Relaxed structures from a DFT study of the aqueous cleavage of the Ge-O bond of GeH2(GeH3)-OH (a cluster model of germanium) by HF; 3 further explicit waters

They can include metastable forms and fragments. Learned potentials proposed many of the starting structures.

The reactants' complex (1 F, 2 Ge, 13 H and 4 O atoms, singlet), relaxed in B3LYP-D4 in a continuum of water:
20
pbc="F F F"
Ge -1.799 1.214 -0.735
Ge 0.46 1.796 -1.445
O 1.678 0.702 -0.565
F 1.818 0.845 1.797
O -0.42 -0.5 2.549
O -0.725 -2.428 0.618
O 1.246 -1.851 -1.163
H -2.806 2.079 -1.518
H -1.968 1.484 0.771
H -2.075 -0.272 -1.024
H 0.741 1.549 -2.938
H 0.927 3.196 -1.013
H 1.758 0.792 0.734
H 0.392 0.006 2.321
H -1.546 -2.204 0.152
H -1.143 0.137 2.431
H -0.638 -1.731 1.318
H 0.545 -2.119 -0.511
H 2.002 -2.428 -0.978
H 1.553 -0.265 -0.8
